Relaxed structures: amorphous La69Zr20Nb11 oxide

A learned potential made each cell by melting and quenching, and DFT then relaxed it at 0 K.

A cell of the glass, with its volume free (La26Nb4O63Zr7), relaxed in r2SCAN+rVV10:
100
Lattice="11.5335 0 0 0 11.5335 0 0 0 11.5335" pbc="T T T"
O 5.158 4.918 0.149
O 0.993 8.441 0.168
Zr 10.203 0.408 0.352
La 6.014 7.231 0.631
O 9.608 2.249 0.936
O 3.157 3.113 0.949
Nb 1.42 2.484 0.976
La 7.109 3.264 1.086
O 8.679 10.662 1.085
La 10.169 8.671 1.232
O 8.268 7.335 1.294
O 6.702 0.922 1.4
Zr 2.539 7.849 1.437
O 2.009 0.776 1.541
O 2.121 5.84 1.513
O 11.29 10.771 1.655
La 4.379 1.054 1.918
O 9.865 5.02 1.902
O 6.208 9.552 1.949
O 3.212 9.847 1.959
O 6.669 5.579 2.184
O 4.364 7.397 2.314
O 0.723 3.286 2.488
O 5.539 2.966 2.771
Zr 7.512 11.031 2.848
La 4.33 4.939 2.886
Nb 8.433 6.116 2.851
O 10.191 7.301 3.195
O 1.526 8.005 3.213
La 9.933 2.9 3.283
La 0.478 5.772 3.348
Zr 4.729 9.265 3.351
La 1.238 10.781 3.472
O 8.209 1.24 3.742
O 3.134 1.223 3.922
O 8.206 4.375 3.859
O 5.545 11.214 3.931
O 8.727 10.071 4.093
O 11.386 1.212 4.3
O 7.934 7.126 4.362
O 2.563 5.124 4.589
O 4.994 7.909 4.793
O 11.166 4.156 4.94
O 3.135 9.936 4.882
La 1.508 2.635 4.977
La 6.724 2.794 5.009
O 5.329 4.7 5.059
La 2.653 7.482 5.373
La 9.892 8.24 5.417
O 11.473 10.05 5.406
Zr 4.05 0.274 5.467
La 9.618 0.253 5.549
O 0.365 6.922 5.746
La 6.47 6.493 5.997
O 2.261 0.716 6.356
O 4.819 1.966 6.378
O 8.533 2.177 6.423
La 3.848 4.248 6.86
La 11.136 5.148 7.04
O 5.076 10.648 6.961
O 9.09 6.52 7.079
O 1.484 3.55 7.222
O 3.938 6.541 7.163
O 8.5 10.408 7.243
La 1.259 10.465 7.28
O 6.629 8.288 7.561
O 6.485 4.314 7.802
O 10.839 0.253 7.906
Nb 6.615 10.182 7.915
O 10.73 8.904 8.257
La 8.248 2.511 8.617
O 6.74 0.461 8.69
La 0.652 2.165 8.919
O 10.338 3.636 8.905
La 4.242 8.016 8.937
O 2.024 9.034 9.009
Nb 9.759 10.488 8.966
O 2.271 0.452 9.142
La 4.491 1.319 9.058
La 8.299 7.166 9.081
O 4.035 3.787 9.225
O 0.975 6.15 9.356
O 5.571 9.791 9.524
O 8.183 9.551 9.624
O 6.061 6.636 9.748
Zr 5.984 4.542 9.782
Zr 0.393 7.966 9.777
O 9.127 0.548 10.067
O 6.394 2.561 10.386
O 8.038 4.728 10.417
O 10.906 10.198 10.492
O 10.181 7.166 10.627
La 2.824 5.112 10.878
O 0.927 3.659 10.997
La 6.817 11.188 11.042
O 4.32 0.281 11.135
La 10.295 4.793 11.062
O 3.606 7.453 11.141
La 2.06 10.809 11.144
O 0.458 1.181 11.173

A cell of the glass, with its volume free (La26Nb4O65Zr8), relaxed in r2SCAN+rVV10:
103
Lattice="11.6314 0 0 0 11.6314 0 0 0 11.6314" pbc="T T T"
La 9.378 7.189 0.126
O 8.059 0.069 0.25
Zr 9.539 3.87 0.161
Zr 3.665 6.133 0.517
O 5.768 2.422 0.599
O 11.3 11.215 0.644
O 10.858 5.314 0.734
O 1.904 1.261 0.88
O 10.958 2.505 0.906
O 5.457 5.212 1.278
O 2.287 9.818 1.283
O 4.548 7.904 1.395
O 10.945 8.309 1.506
O 7.976 8.563 1.542
La 6.383 10.319 1.531
La 9.62 0.897 1.933
O 2.349 5.497 1.911
O 8.438 3.361 2.05
Zr 1.161 11.319 2.147
La 1.475 3.21 2.219
Zr 5.611 3.378 2.483
La 0.21 6.574 2.583
La 6.523 6.866 2.682
Zr 3.48 8.997 2.836
O 3.742 3.024 2.858
O 8.047 11.155 3.038
O 8.868 5.925 3.223
La 9.546 9.293 3.199
O 4.914 10.428 3.391
O 11.088 11.17 3.362
O 1.499 1.336 3.469
O 2.07 7.708 3.466
Nb 9.291 4.078 3.655
O 11.153 4.37 3.654
O 6.015 1.895 3.775
O 2.259 10.45 3.852
O 5.874 4.842 3.999
O 9.598 2.115 4.085
O 4.744 7.677 4.081
La 3.751 0.903 4.42
La 3.412 5.646 4.447
O 7.627 8.427 4.419
O 10.901 7.621 4.584
La 7.68 0.849 4.924
O 1.965 3.846 5.132
La 0.046 1.276 5.295
La 1.228 8.775 5.408
O 8.681 4.385 5.452
La 8.842 6.919 5.631
La 5.673 9.059 5.748
O 1.919 6.643 5.905
O 9.524 11.605 6.049
La 0.214 5.098 6.089
O 2.365 1.007 6.295
O 5.894 11.526 6.278
La 6.229 4.382 6.393
O 3.448 9.016 6.594
O 4.794 2.35 6.703
O 6.669 6.945 6.694
O 0.333 10.885 6.737
O 4.149 5.153 6.792
O 11.259 2.956 6.915
O 9.622 8.985 7.093
O 7.423 2.105 7.185
La 2.624 3.169 7.37
O 10.179 6.069 7.505
Nb 10.288 10.745 7.496
Nb 5.836 1.16 7.733
La 2.448 10.765 7.884
O 0.999 8.333 8.012
La 3.099 7.006 8.083
La 9.305 3.399 8.175
O 1.544 5.186 8.223
O 6.097 9.097 8.272
O 7.351 5.04 8.501
Zr 10.755 7.73 8.544
O 4.416 0.067 8.682
Zr 6.878 7.109 8.703
O 9.876 0.463 8.798
O 6.953 11.614 9.2
O 5.552 2.332 9.428
O 10.722 9.722 9.371
O 8.65 7.798 9.496
O 1.801 2.533 9.598
O 3.61 9.253 9.671
Nb 5.249 10.09 9.732
O 5.305 6.521 9.754
O 10.624 3.663 10.042
O 1.644 11.255 9.973
La 8.599 10.188 10.159
O 11.315 7.113 10.318
La 1.033 4.91 10.383
La 0.04 1.166 10.492
O 8.171 2.759 10.556
La 6.117 4.462 10.606
O 2.387 6.941 10.828
Zr 6.816 1.314 10.856
La 3.5 1.66 10.907
La 1.201 9.116 10.942
O 6.492 9.259 10.888
O 3.476 4.32 11.143
O 5.19 11.492 11.265
O 8.11 5.335 11.586

A cell of the glass, with its volume free (La26Nb4O65Zr8), relaxed in r2SCAN+rVV10:
103
Lattice="11.6751 0 0 0 11.6751 0 0 0 11.6751" pbc="T T T"
La 9.351 3.029 0.132
Zr 2.936 8.028 0.091
La 1.46 2.721 0.299
O 7.052 11.009 0.265
La 4.284 11.241 0.374
O 10.28 5.639 0.672
O 7.071 3.469 0.826
Nb 5.27 2.987 0.895
Zr 0.05 7.166 0.889
O 3.656 6.321 0.999
O 8.164 7.15 1.028
La 8.811 9.423 1.134
O 10.534 10.971 1.322
O 1.372 8.785 1.402
O 4.07 9.059 1.449
La 5.918 6.941 1.694
O 2.293 11.441 1.694
O 4.93 1.426 1.945
O 8.624 1.411 1.92
O 11.66 1.628 2.225
O 10.33 7.901 2.247
O 4.907 4.21 2.342
O 1.152 6.125 2.295
Nb 9.139 6.06 2.404
O 2.186 3.596 2.537
Nb 10.118 0.651 2.669
O 9.673 4.204 2.689
O 6.776 9.1 2.726
Zr 3.188 5.365 2.771
La 6.539 11.401 2.762
O 7.441 5.587 3.04
Zr 2.571 9.765 3.006
La 2.156 1.414 3.421
O 9.226 10.768 3.57
O 4.753 6.552 3.683
O 4.277 10.767 3.736
La 7.763 3.258 3.807
La 0.16 4.962 4.103
O 9.813 6.449 4.14
O 1.082 10.669 4.169
O 9.715 1.666 4.385
La 10.979 8.839 4.381
O 6.924 1.134 4.549
O 2.716 8.373 4.451
La 5.301 8.707 4.776
O 0.711 2.795 4.911
O 2.566 5.376 4.9
O 0.297 7.06 5.49
O 2.768 1.141 5.587
La 5.465 5.482 5.788
O 6.985 7.388 5.832
La 8.647 11.557 5.788
O 4.745 3.211 5.854
O 7.568 4.397 5.975
La 5.053 0.878 6.077
Zr 10.782 2.363 6.082
Zr 2.226 7.156 6.146
O 9.573 9.112 6.133
O 6.371 10.382 6.209
O 10.549 4.391 6.255
La 9.089 6.294 6.336
O 10.888 0.235 6.478
La 2.529 3.419 6.482
La 1.378 11.221 6.65
O 4.215 7.529 6.723
O 8.963 1.973 7.177
O 1.788 8.899 7.331
La 7.704 8.982 7.561
O 1.837 5.678 7.724
O 0.256 2.401 7.762
O 3.405 0.02 7.897
O 5.956 1.47 8.321
La 7.434 3.315 8.255
O 5.203 5.172 8.373
O 7.589 6.545 8.447
O 10.363 6.773 8.498
La 11.423 4.58 8.616
La 3.927 9.424 8.595
O 3.22 3.017 8.663
O 8.279 10.951 8.834
La 10.278 0.773 8.983
La 0.225 8.372 9.088
O 6.075 8.59 9.106
O 0.088 10.673 9.243
Nb 5.848 6.687 9.306
Zr 4.011 1.353 9.366
O 9.283 4.278 9.72
La 3.035 5.105 9.849
O 5.051 11.057 9.865
O 4.014 7.305 10.014
Zr 6.95 0.221 10.076
O 8.275 1.759 10.134
O 0.97 4.297 10.539
La 8.951 6.473 10.465
O 2.649 9.685 10.621
O 2.634 0.92 10.854
O 6.456 6.135 10.933
O 1.288 7.073 10.894
O 5.446 1.646 10.973
O 11.163 1.582 11.033
O 10.472 8.336 11.164
O 3.768 3.608 11.554
La 0.734 11.014 11.56

A cell of the glass, with its volume free (La26Nb4O63Zr7), relaxed in r2SCAN+rVV10:
100
Lattice="11.5562 0 0 0 11.5562 0 0 0 11.5562" pbc="T T T"
La 4.779 8.112 0.126
O 8.947 0.661 0.41
La 4.253 1.155 0.413
O 7.219 2.9 0.405
Nb 8.298 4.313 0.804
O 6.731 5.686 0.815
O 3.531 10.243 0.77
O 10.048 3.663 0.87
O 1.507 7.891 0.902
O 6.959 8.629 0.895
O 9.788 10.067 1.428
La 4.672 4.801 1.51
O 9.815 7.012 1.48
La 7.36 10.816 1.501
Zr 11.19 8.535 1.57
O 1.615 5.067 1.725
O 2.266 1.117 1.794
La 11.18 0.805 2.002
O 4.661 7.097 2.233
O 4.811 2.56 2.34
O 0.852 10.302 2.306
Zr 2.797 10.827 2.569
La 7.39 7.159 2.719
O 8.282 4.704 2.752
La 10.939 4.788 2.77
O 4.946 11.369 2.889
O 7.683 0.81 3.201
La 2.42 6.919 3.159
O 0.158 2.658 3.315
La 2.509 2.846 3.49
O 0.115 8.012 3.553
O 3.672 4.919 3.741
Zr 5.859 1.475 3.794
O 2.963 9.233 3.909
O 7.228 9.138 3.988
O 10.784 0.038 4.306
O 2.355 0.438 4.406
O 9.283 6.472 4.53
O 0.701 5.716 4.67
O 6.63 6.018 4.684
O 6.847 3.144 4.821
Nb 8.087 4.587 4.84
La 8.594 10.869 4.846
O 9.785 3.853 4.909
La 5.124 9.769 4.907
La 0.867 10.057 5.072
O 4.331 2.153 5.15
Nb 10.967 7.122 5.242
O 6.243 0.218 5.453
La 11.115 2.032 5.608
La 4.767 4.789 5.704
O 10.14 8.824 5.773
O 1.982 2.894 5.928
Nb 2.979 0.944 6.25
O 1.024 8.07 6.398
O 3.315 10.587 6.42
La 7.797 7.567 6.518
O 9.118 0.933 6.569
O 7.832 4.898 6.718
O 3.261 6.051 6.812
O 10.696 6.133 6.836
O 5.533 8.435 6.864
O 1.226 0.653 7.027
La 6.578 2.1 7.134
La 1.233 4.867 7.091
O 7.969 9.86 7.086
La 3.196 8.225 7.584
O 4.209 1.343 7.683
O 11.11 3.145 7.746
O 5.032 3.909 8.006
Zr 9.071 11.206 8.098
La 9.503 4.682 8.538
O 8.842 7.148 8.538
La 11.106 8.024 8.469
O 7.168 0.474 8.646
O 10.917 10.535 8.737
La 6.12 9.858 8.872
Zr 3.65 2.77 9.135
O 1.977 3.78 9.15
La 0.482 1.526 9.189
O 7.538 3.102 9.15
O 11.386 5.818 9.442
O 1.72 7.912 9.393
O 9.62 1.053 9.595
O 3.982 9.467 9.579
La 6.033 5.122 9.811
O 6.286 7.54 9.867
O 8.411 9.981 9.945
O 2.769 1.147 10.051
Zr 7.745 1.497 10.433
O 8.496 5.205 10.66
La 1.904 9.897 10.7
O 4.649 3.229 10.793
La 1.557 5.91 10.942
La 8.491 7.629 10.869
Zr 10.066 10.761 10.913
O 3.994 5.966 11.039
O 10.911 8.83 10.973
O 0.27 0.147 11.217
O 6.266 0.233 11.191

A cell of the glass, with its volume free (La25Nb5O64Zr7), relaxed in r2SCAN+rVV10:
101
Lattice="11.6421 0 0 0 11.6421 0 0 0 11.6421" pbc="T T T"
O 4.371 0.448 0.429
O 3.058 4.345 0.538
La 1.604 6.336 0.712
Zr 7.029 6.645 0.65
Nb 6.151 0.77 0.811
O 8.589 0.597 1.043
La 4.34 9.328 1.023
O 6.352 10.444 1.148
O 1.213 2.122 1.197
O 1.887 9.032 1.283
La 11.198 0.688 1.41
O 6.332 2.526 1.432
O 9.763 3.564 1.467
O 8.375 7.921 1.569
O 5.519 7.529 1.772
O 10.644 9.635 1.839
O 7.332 5.428 2.299
La 5.151 4.493 2.508
O 0.146 7.153 2.509
La 8.289 10.202 2.521
Nb 0.615 9.087 2.652
La 9.763 5.701 2.79
La 8.471 2.319 2.886
O 6.431 0.507 3.039
O 2.618 5.585 3.041
La 1.805 3.15 3.194
O 0.77 10.949 3.253
O 4.111 2.532 3.53
O 11.527 1.923 3.658
O 9.388 0.226 3.792
La 6.616 7.592 3.865
O 6.586 3.05 4.172
O 0.249 4.88 4.194
Nb 5.538 1.505 4.298
O 9.318 3.881 4.339
O 1.492 8.475 4.315
Zr 1.51 6.379 4.539
O 8.762 6.754 4.514
O 5.605 5.626 4.575
Zr 11.246 0.235 4.73
O 7.325 9.768 4.667
O 4.026 0.188 4.898
O 4.732 8.313 5.206
La 7.604 4.701 5.631
O 10.533 10.05 5.622
O 2.137 2.484 5.668
O 6.44 0.983 5.957
La 10.996 3.654 5.996
O 2.599 5.638 6.086
O 1.055 0.101 6.242
Nb 2.857 0.777 6.248
La 8.529 11.306 6.216
O 10.311 1.355 6.262
La 5.34 10.145 6.283
O 0.141 7.088 6.467
La 9.429 7.729 6.526
La 4.846 6.51 6.584
La 1.167 9.279 6.654
O 7.182 6.754 6.878
O 9.512 4.966 7.168
O 3.187 10.789 7.32
O 6.304 4.064 7.53
O 7.944 9.446 7.504
O 3.89 1.692 7.55
La 2.889 3.846 7.611
O 0.739 3.199 8.166
O 5.161 8.5 8.154
La 11.344 0.854 8.411
O 0.054 10.184 8.432
La 6.778 2.111 8.49
O 8.851 0.707 8.618
O 2.047 8.016 8.631
O 5.935 11.106 8.563
La 0.194 6.23 8.836
La 7.664 5.692 8.967
O 4.653 5.904 9.035
O 9.668 7.238 8.957
Zr 6.876 9.403 9.121
Zr 3.792 7.808 9.493
La 3.994 0.322 9.625
O 2.284 5.12 9.731
O 8.211 3.515 9.774
O 1.695 0.628 9.868
O 4.147 3.08 9.87
O 6.831 7.703 10.429
O 3.709 9.671 10.433
La 1.116 9.84 10.357
O 8.246 10.067 10.462
Zr 8.944 0.306 10.627
Nb 4.132 4.804 10.638
O 6.789 0.961 10.68
La 1.396 2.928 10.725
O 10.511 1.949 10.768
O 0.266 7.647 10.846
O 11.458 4.741 10.901
O 10.719 10.939 11.022
La 9.659 8.262 11.121
Zr 9.665 3.884 11.164
O 8.781 5.82 11.379
O 3.587 7.042 11.362
O 5.742 5.099 11.578

A cell of the glass, with its volume free (La26Nb4O65Zr8), relaxed in r2SCAN+rVV10:
103
Lattice="11.7882 0 0 0 11.7882 0 0 0 11.7882" pbc="T T T"
O 6.711 4.197 0.139
O 1.579 3.835 0.487
La 3.006 6.201 0.471
La 10.404 6.53 0.521
O 0.342 0.804 0.55
O 5.993 0.892 0.71
Zr 0.977 8.992 0.942
O 7.898 7.021 1.024
Zr 11.548 3 1.128
La 6.948 9.111 1.201
Zr 4.293 11.68 1.18
O 4.224 4.352 1.311
O 9.586 2.293 1.461
O 2.365 10.434 1.525
O 8.533 10.811 1.592
O 11.494 10.337 1.838
O 11.135 4.88 1.852
O 4.799 7.191 1.888
O 1.193 7.296 1.873
La 6.246 5.321 2.209
Zr 1.042 0.177 2.322
La 7.666 1.162 2.353
O 3.084 0.849 2.689
O 0.636 2.197 2.812
La 2.881 3.175 2.934
O 4.918 10.765 2.966
La 3.489 8.712 3.197
O 7.655 9.075 3.568
La 9.899 10.121 3.593
O 7.72 3.404 3.849
O 4.887 4.105 4.044
La 0.409 5.937 4.026
O 8.764 0.294 4.144
O 0.004 11.687 4.072
O 5.825 1.236 4.156
O 11.062 8.106 4.322
O 6.968 6.31 4.357
O 2.444 7.179 4.485
Nb 4.105 0.155 4.565
La 10.429 1.996 4.665
O 10.594 4.23 4.693
O 2.036 4.377 4.696
O 5.075 8.219 4.837
O 2.836 10.473 4.831
Zr 6.221 3.052 5.042
Nb 7.031 8.126 4.997
O 3.018 1.521 5.264
La 4.067 5.911 5.377
La 8.81 5.271 5.513
O 8.702 7.693 5.945
La 7.371 0.034 6.087
O 10.274 10.1 6.065
La 0.871 11.147 6.094
O 4.958 11.391 6.114
O 10.992 6.305 6.342
Nb 10.912 8.241 6.263
O 8.924 1.844 6.443
O 6.801 9.429 6.427
O 6.8 4.426 6.507
O 0.041 1.399 6.697
La 1.727 3.205 6.847
O 0.836 8.868 6.802
O 6.086 2.042 6.944
La 4.355 9.234 6.943
O 3.194 4.984 7.331
O 5.129 6.999 7.259
Nb 6.751 3.35 8.19
O 8.153 11.399 8.208
O 0.169 4.11 8.313
O 10.475 8.136 8.255
La 8.194 8.937 8.321
La 9.983 1.191 8.357
O 8.558 3.535 8.686
La 10.283 5.7 8.727
Zr 4.061 6.125 8.723
O 8.106 6.697 8.744
O 3.036 7.908 8.68
O 5.492 9.74 8.978
O 5.667 4.65 9.12
O 2.215 2.574 9.256
La 0.772 8.764 9.282
O 2.646 10.449 9.404
O 11.475 11.166 9.46
O 6.359 2.154 9.69
La 6.706 11.577 10.149
La 1.612 0.604 10.25
Zr 1.091 4.126 10.159
Zr 4.025 9.105 10.24
O 3.061 5.007 10.272
O 0.233 6.049 10.373
O 8.837 0.815 10.563
La 7.057 6.244 10.639
O 4.811 7.179 10.571
O 11.211 3.013 10.835
O 7.983 9.605 10.79
O 9.264 5.307 10.882
La 4.584 3.127 11.067
La 8.619 3.041 11.185
O 2.319 8.431 11.333
O 11.264 8.745 11.414
O 3.416 1.129 11.638
La 10.067 10.926 11.563
O 4.971 10.12 11.787
